Relaxed surfaces of AlMoO3 (P21/m)

Miller indices refer to the conventional cell with roughly a = 5.2 Å, b = 3.3 Å, c = 7.5 Å, beta = 105.2°. A slab's termination, or an adsorbate's site, needn't be the most stable one. Unless it was free, the lattice is the bulk crystal's, which may come from another functional.

A (001) slab (4 Al, 4 Mo and 12 O atoms), relaxed in r2SCAN+U:
20
Lattice="3.3052 0 0 0 5.1224 0 0 0 27.1242" pbc="T T F"
O 2.479 1.734 7.411
Al 0.826 1.151 7.911
O 0.826 4.555 8.124
Mo 2.479 3.433 8.81
O 0.826 2.171 9.401
O 2.479 4.392 10.789
Mo 0.826 3.098 11.311
O 2.479 1.957 11.949
Al 2.479 0.275 12.373
O 0.826 4.675 12.786
O 2.479 0.447 14.338
Al 0.826 4.847 14.751
O 0.826 3.165 15.175
Mo 2.479 2.024 15.813
O 0.826 0.731 16.335
O 2.479 2.952 17.724
Mo 0.826 1.689 18.315
O 2.479 0.567 19
Al 2.479 3.972 19.213
O 0.826 3.389 19.713
